Relaxed structures from a DFT study of an adatom of H on free-standing monolayer 2H-WTe2

They can include metastable forms and reference structures, such as a clean host or a free molecule. Learned potentials proposed many of the starting structures, and made any amorphous part.

A slab (HTe72W36, charge -2, net moment 3 μB), relaxed in r2SCAN+rVV10:
109
Lattice="21.2283 0 0 -10.6142 18.3843 0 0 0 20" pbc="T T F"
Te 17.662 2.062 7.998
Te 3.552 2.034 8.145
Te 12.389 5.106 8.148
Te 0 8.194 8.128
Te 7.081 8.171 8.145
Te 14.165 8.172 8.149
Te -3.532 14.299 8.146
Te 3.52 14.291 8.128
Te 10.631 14.295 8.146
Te 7.079 2.044 8.171
Te 10.622 2.035 8.15
Te 14.173 2.057 8.195
Te -1.741 5.096 8.233
Te 1.772 5.114 8.18
Te 5.312 5.096 8.18
Te 8.852 5.103 8.164
Te 15.921 5.085 8.197
Te -3.531 8.165 8.151
Te 3.539 8.172 8.17
Te 10.623 8.171 8.165
Te -5.302 11.234 8.162
Te -1.77 11.233 8.167
Te 1.774 11.235 8.161
Te 5.308 11.238 8.171
Te 8.859 11.24 8.18
Te 12.385 11.236 8.171
Te -7.078 14.307 8.195
Te 0.004 14.305 8.169
Te 7.073 14.297 8.182
Te 5.333 17.348 8.236
Te -5.313 17.365 8.196
Te -1.763 17.363 8.161
Te 1.781 17.364 8.152
Te -0.033 2.085 8.332
Te -8.876 17.383 8.278
Te 8.794 17.373 8.33
W 7.096 0.003 9.964
W 3.574 0.053 10.005
W 17.607 0.258 10.007
W 5.297 3.036 9.974
W 16.039 2.997 9.98
W 19.195 3.014 10.006
W 1.912 3.105 10.004
W 8.863 3.053 9.956
W 12.357 3.082 9.957
W 3.543 6.134 9.965
W 7.088 6.144 9.955
W 10.629 6.122 9.953
W 14.125 6.147 9.956
W -3.544 6.158 9.965
W 0.057 6.225 9.974
W -5.298 9.187 9.953
W -1.756 9.179 9.956
W 1.744 9.194 9.956
W 5.325 9.184 9.954
W 8.84 9.179 9.956
W 12.406 9.187 9.956
W -7.067 12.243 9.964
W -3.537 12.273 9.955
W 0.006 12.255 9.953
W 3.525 12.282 9.957
W 7.077 12.252 9.966
W 10.636 12.283 9.975
W 5.253 15.225 9.975
W 8.883 15.182 10.005
W -5.271 15.301 9.972
W -1.781 15.316 9.955
W 1.791 15.319 9.957
W 12.36 15.266 10.005
W 0.011 18.382 9.954
W 3.51 18.381 9.966
W 21.214 0.009 10.121
Te 14.153 2.058 11.737
Te -0.032 2.256 11.729
Te -1.759 5.144 11.732
Te 5.323 5.11 11.748
Te 8.855 5.105 11.743
Te 15.911 5.102 11.735
Te 3.542 8.184 11.745
Te 10.623 8.167 11.743
Te -1.768 11.235 11.74
Te 1.77 11.236 11.748
Te 5.299 11.228 11.745
Te 8.853 11.223 11.749
Te 0.003 14.302 11.74
Te 5.283 17.34 11.732
Te 8.646 17.287 11.731
H 21.159 0.041 11.821
Te 7.097 2.046 11.757
Te 10.621 2.034 11.759
Te 3.583 2.051 11.845
Te 12.385 5.109 11.761
Te 1.79 5.161 11.782
Te -3.535 8.178 11.763
Te 0 8.215 11.795
Te 7.08 8.171 11.763
Te 14.166 8.173 11.76
Te -5.293 11.226 11.751
Te 12.394 11.22 11.757
Te -7.045 14.272 11.765
Te -3.516 14.289 11.774
Te 3.502 14.281 11.798
Te 7.042 14.258 11.783
Te 10.632 14.26 11.845
Te -8.734 17.301 11.794
Te -5.266 17.354 11.764
Te -1.752 17.359 11.752
Te 1.767 17.36 11.764
Te 17.632 2.08 12.002

A slab (HTe72W36, net moment 1 μB), relaxed in r2SCAN+rVV10:
109
Lattice="21.2283 0 0 -10.6142 18.3843 0 0 0 20" pbc="T T F"
Te 17.691 2.156 8.081
Te 7.077 14.172 8.107
Te 3.522 2.033 8.216
Te 7.077 2.03 8.192
Te 10.632 2.033 8.214
Te -0.025 2.057 8.205
Te 14.179 2.057 8.207
Te -1.762 5.136 8.219
Te 1.766 5.105 8.187
Te 5.305 5.088 8.205
Te 8.849 5.088 8.206
Te 12.388 5.105 8.187
Te 15.916 5.136 8.217
Te 7.077 8.139 8.186
Te -3.537 8.195 8.187
Te 0.001 8.187 8.202
Te 3.532 8.151 8.206
Te 10.622 8.151 8.204
Te 14.154 8.187 8.203
Te -5.308 11.248 8.204
Te -1.765 11.248 8.206
Te 1.775 11.233 8.191
Te 5.299 11.19 8.212
Te 8.855 11.19 8.212
Te 12.379 11.233 8.19
Te -7.095 14.306 8.217
Te -3.537 14.307 8.193
Te 0.021 14.306 8.216
Te 3.562 14.286 8.191
Te 10.591 14.287 8.19
Te -8.874 17.362 8.187
Te -5.314 17.362 8.203
Te -1.76 17.362 8.205
Te 1.8 17.362 8.188
Te 5.363 17.364 8.266
Te 8.79 17.365 8.266
W 0.012 0.017 10
W 7.076 0.001 10
W 14.143 0.016 10
W 17.69 0.303 10
W 5.316 3.046 10
W 8.84 3.044 10
W 1.747 3.082 10
W 12.405 3.081 10
W 15.978 3.071 10
W 19.405 3.069 10
W 0.029 6.148 10
W 3.527 6.105 10
W 7.076 6.118 10
W 10.628 6.107 10
W 14.127 6.146 10
W -3.538 6.176 10
W 5.319 9.146 10
W 8.836 9.144 10
W -5.296 9.204 10
W -1.776 9.202 10
W 1.771 9.203 10
W 12.381 9.203 10
W 3.534 12.245 10
W 7.077 12.225 10
W 10.621 12.247 9.999
W 14.135 12.249 10
W -3.538 12.276 10
W 0.02 12.25 10
W 5.389 15.192 10
W 8.765 15.192 9.999
W -5.3 15.323 10
W -1.773 15.321 10
W 1.816 15.333 10
W 12.337 15.333 9.999
H 7.077 16.009 9.997
W -7.101 18.358 10
W 0.028 18.36 10
Te 5.364 17.364 11.734
Te 8.79 17.364 11.733
Te 3.522 2.032 11.784
Te 7.077 2.03 11.808
Te 10.632 2.032 11.786
Te -0.025 2.056 11.795
Te 14.179 2.057 11.793
Te -1.762 5.136 11.781
Te 1.766 5.105 11.814
Te 5.305 5.088 11.796
Te 8.849 5.088 11.794
Te 12.388 5.105 11.813
Te 15.916 5.136 11.783
Te 7.077 8.139 11.814
Te -3.537 8.195 11.813
Te 0.001 8.187 11.799
Te 3.532 8.151 11.794
Te 10.622 8.151 11.796
Te 14.153 8.187 11.797
Te -5.309 11.249 11.796
Te -1.766 11.249 11.795
Te 1.776 11.233 11.81
Te 5.299 11.191 11.789
Te 8.855 11.191 11.787
Te 12.379 11.233 11.809
Te -7.095 14.306 11.782
Te -3.537 14.307 11.807
Te 0.021 14.306 11.784
Te 3.562 14.286 11.809
Te 10.591 14.287 11.809
Te -8.874 17.362 11.812
Te -5.314 17.362 11.797
Te -1.76 17.362 11.795
Te 1.8 17.362 11.813
Te 17.691 2.156 11.919
Te 7.077 14.173 11.892

A slab (HTe72W36, net moment 1 μB), relaxed in HSE06:
109
Lattice="21.1208 0 0 -10.5604 18.2912 0 0 0 20" pbc="T T F"
Te 17.601 2.151 8.084
Te 7.042 14.1 8.118
Te -0.026 2.044 8.21
Te 3.503 2.02 8.221
Te 7.04 2.019 8.194
Te 10.577 2.02 8.219
Te 14.107 2.045 8.21
Te -1.753 5.113 8.22
Te 1.757 5.078 8.188
Te 5.278 5.061 8.21
Te 8.803 5.061 8.21
Te 12.324 5.078 8.188
Te 15.834 5.113 8.219
Te 0.002 8.145 8.206
Te 3.515 8.107 8.21
Te 7.041 8.097 8.19
Te 10.567 8.107 8.209
Te 14.081 8.145 8.207
Te -3.519 8.154 8.188
Te 5.271 11.132 8.217
Te 8.812 11.132 8.218
Te -5.281 11.19 8.208
Te -1.757 11.191 8.208
Te 1.766 11.173 8.192
Te 12.317 11.174 8.193
Te -7.06 14.232 8.224
Te -3.519 14.233 8.195
Te 0.021 14.232 8.222
Te 3.542 14.209 8.192
Te 10.54 14.21 8.191
Te -8.829 17.272 8.189
Te -5.287 17.273 8.207
Te -1.752 17.273 8.208
Te 1.789 17.272 8.188
Te 5.337 17.272 8.275
Te 8.745 17.273 8.276
W 0.017 0.014 10.001
W 7.04 0.002 10.001
W 14.066 0.013 10
W 17.6 0.309 10
W 5.289 3.027 10.001
W 8.792 3.027 10.001
W 1.736 3.067 10.001
W 12.343 3.067 10
W 15.892 3.061 10
W 19.309 3.06 10
W -3.521 6.146 10
W 0.03 6.115 10
W 3.507 6.072 10.001
W 7.04 6.086 10.002
W 10.575 6.073 10.001
W 14.052 6.114 10
W 5.291 9.097 10.002
W 8.792 9.096 10.002
W -5.268 9.156 10
W -1.769 9.155 10
W 1.764 9.156 10.001
W 12.318 9.156 10.001
W -3.52 12.214 10.001
W 0.021 12.184 10.001
W 3.512 12.182 10.002
W 7.041 12.158 10.002
W 10.571 12.183 10.002
W 14.063 12.183 10.001
W 5.354 15.107 10.002
W 8.729 15.107 10.002
W -5.271 15.243 10.001
W -1.767 15.242 10.001
W 1.81 15.255 10.001
W 12.271 15.255 10.002
H 7.042 15.932 10.001
W -7.067 18.261 10.001
W 0.028 18.262 10
Te 5.337 17.273 11.726
Te 8.744 17.274 11.726
Te -0.026 2.045 11.791
Te 3.503 2.02 11.781
Te 7.04 2.019 11.808
Te 10.578 2.02 11.782
Te 14.107 2.045 11.79
Te -1.753 5.113 11.78
Te 1.756 5.078 11.813
Te 5.277 5.061 11.793
Te 8.803 5.061 11.792
Te 12.325 5.078 11.813
Te 15.834 5.113 11.781
Te 0.001 8.144 11.795
Te 3.514 8.107 11.793
Te 7.041 8.097 11.814
Te 10.568 8.107 11.794
Te 14.082 8.144 11.794
Te -3.519 8.153 11.812
Te 5.27 11.132 11.787
Te 8.812 11.132 11.787
Te -5.281 11.19 11.794
Te -1.757 11.19 11.793
Te 1.765 11.173 11.81
Te 12.318 11.173 11.81
Te -7.059 14.232 11.779
Te -3.519 14.233 11.807
Te 0.021 14.232 11.779
Te 3.542 14.21 11.811
Te 10.54 14.21 11.812
Te -8.829 17.272 11.814
Te -5.287 17.273 11.795
Te -1.752 17.273 11.794
Te 1.79 17.272 11.813
Te 17.6 2.152 11.916
Te 7.041 14.1 11.886

A slab (HTe72W36, net moment 1 μB), relaxed in HSE06:
109
Lattice="21.1208 0 0 -10.5604 18.2912 0 0 0 20" pbc="T T F"
Te -0.008 2.013 7.627
Te 7.036 2.03 7.592
Te 10.561 2.03 7.59
Te 14.082 2.03 7.602
Te 17.6 2.032 7.609
Te 3.515 2.054 7.568
Te -1.763 5.072 7.617
Te 1.751 5.073 7.612
Te 5.278 5.089 7.588
Te 8.799 5.083 7.59
Te 12.32 5.08 7.598
Te 15.839 5.08 7.606
Te -3.524 8.127 7.611
Te -0.006 8.126 7.607
Te 3.513 8.129 7.601
Te 7.037 8.131 7.597
Te 10.559 8.131 7.602
Te 14.079 8.129 7.606
Te -5.289 11.179 7.616
Te -1.767 11.174 7.608
Te 1.754 11.175 7.604
Te 5.278 11.179 7.604
Te 8.797 11.18 7.603
Te 12.32 11.178 7.609
Te -7.061 14.229 7.627
Te -3.531 14.222 7.612
Te -0.004 14.221 7.601
Te 3.52 14.224 7.604
Te 7.044 14.228 7.608
Te 10.567 14.234 7.636
Te -8.805 17.272 7.641
Te -5.264 17.26 7.568
Te -1.754 17.269 7.588
Te 1.76 17.271 7.597
Te 5.28 17.271 7.603
Te 8.81 17.277 7.637
W 3.564 0.025 9.337
W 10.557 -0.001 9.389
W 17.584 0.005 9.405
W 1.752 3.034 9.407
W 8.802 3.049 9.383
W 12.316 3.046 9.392
W 15.839 3.048 9.402
W 19.356 3.04 9.416
W 5.27 3.057 9.38
W -0.005 6.097 9.407
W 3.523 6.095 9.395
W 7.037 6.095 9.389
W 10.556 6.094 9.392
W 14.077 6.094 9.4
W 17.595 6.094 9.406
W -1.762 9.144 9.406
W 1.755 9.143 9.401
W 5.276 9.143 9.395
W 8.794 9.144 9.396
W 12.319 9.144 9.402
W 15.835 9.142 9.406
W -3.523 12.19 9.408
W -0.005 12.191 9.401
W 3.515 12.191 9.399
W 7.037 12.195 9.402
W 10.556 12.177 9.405
W 14.071 12.194 9.416
W -5.297 15.243 9.407
W -1.76 15.246 9.395
W 1.755 15.24 9.396
W 5.28 15.24 9.403
W 8.79 15.236 9.423
W -3.518 18.278 9.38
W 3.516 18.286 9.396
W -8.803 15.248 9.451
W -10.557 18.286 9.451
Te 0 2.045 11.223
Te 3.527 2.019 11.18
Te 7.035 2.029 11.168
Te 10.553 2.031 11.186
Te 14.072 2.029 11.191
Te 17.588 2.031 11.208
Te -1.765 5.082 11.204
Te 1.764 5.077 11.194
Te 5.281 5.076 11.188
Te 8.796 5.076 11.185
Te 12.313 5.076 11.191
Te 15.833 5.079 11.2
Te -3.524 8.127 11.202
Te -0.001 8.129 11.203
Te 3.518 8.125 11.193
Te 7.036 8.123 11.189
Te 10.554 8.123 11.191
Te 14.075 8.123 11.2
Te -5.282 11.173 11.204
Te -1.761 11.177 11.202
Te 1.756 11.176 11.196
Te 5.275 11.173 11.194
Te 8.791 11.168 11.199
Te 12.313 11.167 11.208
Te -7.029 14.219 11.223
Te -3.522 14.232 11.194
Te -0.004 14.227 11.193
Te 3.513 14.224 11.193
Te 7.026 14.218 11.21
Te 10.545 14.201 11.212
Te -5.288 17.288 11.181
Te -1.764 17.278 11.188
Te 1.752 17.274 11.189
Te 5.267 17.272 11.2
Te 8.77 17.274 11.212
Te -8.863 17.239 11.322
H 11.044 16.538 12.432

A slab (HTe72W36, charge -1), relaxed in HSE06:
109
Lattice="21.1208 0 0 -10.5604 18.2912 0 0 0 20" pbc="T T F"
Te -3.518 8.145 8.141
Te 3.518 8.145 8.142
Te 7.033 8.105 8.147
Te 10.56 8.103 8.128
Te 14.087 8.105 8.146
Te 0 8.157 8.143
Te -5.271 11.171 8.132
Te -1.756 11.197 8.144
Te 1.757 11.197 8.144
Te 5.272 11.171 8.133
Te -7.014 14.204 8.112
Te 0.001 14.241 8.147
Te 7.015 14.204 8.114
Te 10.56 14.158 8.131
Te 3.481 2.02 8.215
Te 7.012 2.017 8.203
Te 10.56 2.021 8.163
Te 14.108 2.017 8.202
Te 17.639 2.02 8.214
Te -0.001 2.119 8.236
Te -1.767 5.119 8.183
Te 1.767 5.118 8.183
Te 5.269 5.06 8.166
Te 8.796 5.058 8.164
Te 12.324 5.058 8.164
Te 15.851 5.061 8.165
Te 8.782 11.154 8.169
Te 12.339 11.154 8.169
Te -3.535 14.244 8.193
Te 3.536 14.245 8.194
Te -5.331 17.283 8.192
Te -1.771 17.282 8.176
Te 1.772 17.282 8.176
Te 5.332 17.283 8.193
Te -8.902 17.243 8.398
Te 8.903 17.243 8.399
W 10.56 6.094 9.947
W -5.276 9.149 9.935
W 5.277 9.149 9.936
W 8.806 9.096 9.936
W 12.315 9.096 9.935
W -1.757 9.168 9.94
W 1.758 9.168 9.941
W -6.99 12.203 9.942
W -3.524 12.172 9.944
W 0 12.214 9.945
W 3.524 12.172 9.945
W 6.991 12.203 9.943
W 10.561 12.173 9.944
W 3.548 0.01 10.039
W 10.561 0.004 9.968
W 17.573 0.012 10.039
W 8.808 3.032 9.966
W 12.312 3.032 9.966
W -1.772 3.134 10.018
W 1.77 3.134 10.018
W 5.245 3.051 9.99
W 15.875 3.052 9.989
W -3.539 6.139 9.955
W 3.538 6.138 9.955
W 7.03 6.08 9.951
W 14.09 6.08 9.95
W 0 6.159 9.963
W 8.774 14.986 9.985
W 12.348 14.985 9.983
W -5.332 15.243 9.977
W -1.738 15.249 9.962
W 1.739 15.249 9.962
W 5.333 15.243 9.978
W -3.539 18.26 9.983
W 3.539 18.26 9.984
W 0.002 0.263 10.201
Te 8.801 5.076 11.744
Te 12.32 5.076 11.744
Te 7.035 8.12 11.732
Te 10.561 8.114 11.748
Te 14.086 8.12 11.732
Te -3.525 8.168 11.743
Te 3.524 8.168 11.743
Te 8.783 11.141 11.71
Te 12.339 11.141 11.71
Te -5.272 11.16 11.746
Te -1.756 11.192 11.741
Te 1.757 11.192 11.741
Te 5.272 11.16 11.747
Te -3.522 14.219 11.728
Te 3.523 14.219 11.729
Te -8.791 17.101 11.726
Te 8.793 17.105 11.727
Te 7.033 2.025 11.757
Te 10.56 2.025 11.771
Te 14.087 2.025 11.757
Te 3.506 2.054 11.818
Te 17.613 2.055 11.819
Te 5.279 5.096 11.763
Te 15.841 5.096 11.763
Te -1.787 5.198 11.771
Te 1.786 5.198 11.772
Te 0 8.185 11.751
Te 10.561 14.108 11.809
Te -6.999 14.153 11.822
Te 0 14.224 11.766
Te 7.001 14.154 11.823
Te -5.278 17.252 11.81
Te -1.757 17.269 11.766
Te 1.757 17.269 11.766
Te 5.279 17.253 11.81
H 0.01 0.347 11.888
Te -0.002 2.394 11.884

A slab (HTe72W36, charge -1), relaxed in HSE06:
109
Lattice="21.1208 0 0 -10.5604 18.2912 0 0 0 20" pbc="T T F"
Te 7.035 2.027 8.147
Te 10.561 2.033 8.114
Te 14.088 2.027 8.148
Te -1.759 5.086 8.139
Te 1.759 5.089 8.136
Te 5.273 5.079 8.147
Te 8.801 5.081 8.114
Te 12.321 5.08 8.115
Te 15.848 5.077 8.148
Te -3.521 8.134 8.113
Te -0.001 8.125 8.141
Te 3.52 8.135 8.112
Te 7.041 8.129 8.114
Te 10.56 8.129 8.114
Te 14.08 8.128 8.115
Te -5.277 11.175 8.113
Te -1.758 11.18 8.106
Te 1.756 11.18 8.106
Te 5.275 11.175 8.112
Te 8.799 11.186 8.148
Te 12.321 11.186 8.148
Te -7.035 14.225 8.139
Te -3.525 14.228 8.141
Te -0.001 14.222 8.106
Te 3.522 14.228 8.14
Te 7.032 14.223 8.138
Te -5.274 17.27 8.136
Te -1.755 17.273 8.112
Te 1.755 17.272 8.112
Te 5.274 17.27 8.138
Te 3.522 2.033 8.152
Te 17.602 2.031 8.154
Te 10.56 14.227 8.153
Te 0.003 2.007 8.353
Te -8.821 17.289 8.353
Te 8.82 17.286 8.351
W 5.269 3.042 9.942
W 15.854 3.041 9.943
W 8.813 3.055 9.914
W 12.309 3.055 9.914
W -3.505 6.128 9.927
W 0.001 6.093 9.941
W 3.505 6.129 9.926
W 7.053 6.104 9.914
W 10.56 6.097 9.91
W 14.069 6.103 9.915
W -5.279 9.146 9.909
W 5.278 9.147 9.908
W 8.8 9.132 9.914
W 12.32 9.132 9.914
W -1.773 9.162 9.912
W 1.772 9.162 9.911
W -7.006 12.191 9.927
W -3.513 12.175 9.912
W -0.001 12.194 9.906
W 3.511 12.175 9.911
W 7.004 12.191 9.926
W 10.56 12.208 9.943
W -5.284 15.246 9.941
W -1.74 15.245 9.911
W 1.738 15.244 9.911
W 5.281 15.243 9.941
W -3.5 18.262 9.926
W 0 18.289 9.908
W 3.5 18.262 9.926
W 3.654 0.05 9.992
W 17.471 0.046 9.993
W 1.87 3.14 9.992
W 19.256 3.135 9.993
W 8.775 15.106 9.992
W 12.343 15.108 9.993
W 21.118 -0.002 10.237
Te 7.062 2.029 11.706
Te 10.561 2.03 11.708
Te 14.06 2.028 11.707
Te 5.288 5.101 11.706
Te 8.805 5.084 11.709
Te 12.315 5.083 11.709
Te 15.833 5.099 11.707
Te 7.038 8.131 11.708
Te 10.56 8.123 11.709
Te 14.082 8.13 11.708
Te -3.525 8.153 11.716
Te -0.001 8.157 11.7
Te 3.525 8.155 11.715
Te -5.262 11.161 11.716
Te -1.753 11.182 11.711
Te 1.751 11.182 11.711
Te 5.26 11.161 11.715
Te 8.787 11.162 11.706
Te 12.333 11.161 11.707
Te -3.498 14.213 11.7
Te -0.001 14.217 11.711
Te 3.494 14.212 11.7
Te -1.736 17.267 11.715
Te 1.736 17.266 11.715
Te 3.568 2.06 11.799
Te 17.556 2.057 11.8
Te 0.004 2.249 11.762
Te -1.781 5.16 11.769
Te 1.782 5.162 11.77
Te -6.983 14.168 11.769
Te 6.98 14.167 11.768
Te 10.56 14.174 11.8
Te -8.611 17.17 11.762
Te 8.61 17.164 11.763
Te -5.199 17.254 11.77
Te 5.199 17.252 11.768
H 10.554 18.288 11.894

A slab (HTe72W36, charge +1), relaxed in rev-vdW-DF2:
109
Lattice="21.2486 0 0 -10.6243 18.4018 0 0 0 20" pbc="T T F"
Te 10.625 8.177 8.15
Te 0.001 2.04 8.245
Te 3.539 2.044 8.189
Te 7.082 2.049 8.163
Te 10.625 2.047 8.15
Te 14.169 2.048 8.163
Te 17.711 2.044 8.185
Te -1.772 5.111 8.177
Te 1.774 5.112 8.175
Te 5.316 5.108 8.164
Te 8.856 5.112 8.152
Te 12.395 5.112 8.15
Te 15.935 5.108 8.163
Te -3.544 8.177 8.154
Te 0.001 8.174 8.162
Te 3.546 8.177 8.156
Te 7.087 8.177 8.151
Te 14.163 8.177 8.152
Te -5.314 11.243 8.153
Te -1.771 11.244 8.153
Te 1.772 11.243 8.151
Te 5.315 11.243 8.152
Te 8.859 11.246 8.163
Te 12.392 11.245 8.163
Te -7.083 14.311 8.175
Te -3.544 14.314 8.161
Te 0 14.313 8.151
Te 3.544 14.313 8.16
Te 7.086 14.311 8.173
Te 10.626 14.316 8.182
Te -8.858 17.383 8.246
Te -5.311 17.383 8.175
Te -1.77 17.382 8.154
Te 1.771 17.382 8.152
Te 5.313 17.382 8.173
Te 8.861 17.384 8.246
W 3.572 0.01 10.019
W 7.093 0.004 9.98
W 10.626 0.004 9.968
W 14.157 0.001 9.978
W 17.676 0.011 10.016
W 1.795 3.09 10.018
W 5.317 3.069 9.992
W 8.858 3.069 9.971
W 12.392 3.071 9.971
W 15.937 3.068 9.99
W 19.454 3.087 10.018
W 0.003 6.138 9.989
W 3.55 6.139 9.981
W 7.088 6.136 9.972
W 10.626 6.135 9.968
W 14.161 6.134 9.971
W 17.698 6.141 9.98
W -1.774 9.2 9.972
W 1.774 9.202 9.972
W 5.318 9.201 9.969
W 8.857 9.195 9.971
W 12.393 9.196 9.971
W 15.934 9.199 9.97
W -7.079 12.257 9.979
W -3.542 12.264 9.971
W 0.001 12.267 9.967
W 3.543 12.262 9.97
W 7.079 12.258 9.978
W 10.626 12.268 9.989
W -5.307 15.334 9.987
W -1.767 15.336 9.97
W 1.767 15.337 9.969
W 5.31 15.334 9.986
W 8.85 15.302 10.015
W 12.402 15.302 10.016
W 0.001 0.002 10.101
Te 7.1 2.05 11.798
Te 10.626 2.046 11.788
Te 14.152 2.048 11.794
Te 3.568 2.06 11.833
Te 17.682 2.059 11.834
Te 0.001 2.197 11.843
Te 5.326 5.123 11.798
Te 8.86 5.114 11.788
Te 12.391 5.113 11.789
Te 15.924 5.122 11.796
Te -1.787 5.156 11.814
Te 1.788 5.157 11.817
Te -3.547 8.189 11.792
Te 0.001 8.194 11.793
Te 3.549 8.189 11.79
Te 7.087 8.179 11.789
Te 10.625 8.173 11.789
Te 14.164 8.177 11.788
Te -5.305 11.235 11.792
Te -1.768 11.246 11.786
Te 1.77 11.247 11.787
Te 5.306 11.237 11.791
Te 8.851 11.231 11.794
Te 12.399 11.23 11.795
Te -7.051 14.276 11.813
Te -3.527 14.304 11.791
Te 0.001 14.31 11.786
Te 3.529 14.305 11.789
Te 7.054 14.277 11.812
Te 10.626 14.283 11.834
Te -8.721 17.301 11.843
Te 8.722 17.303 11.84
Te -5.264 17.372 11.815
Te -1.758 17.378 11.789
Te 1.76 17.378 11.79
Te 5.266 17.371 11.814
H 21.243 0.001 11.85
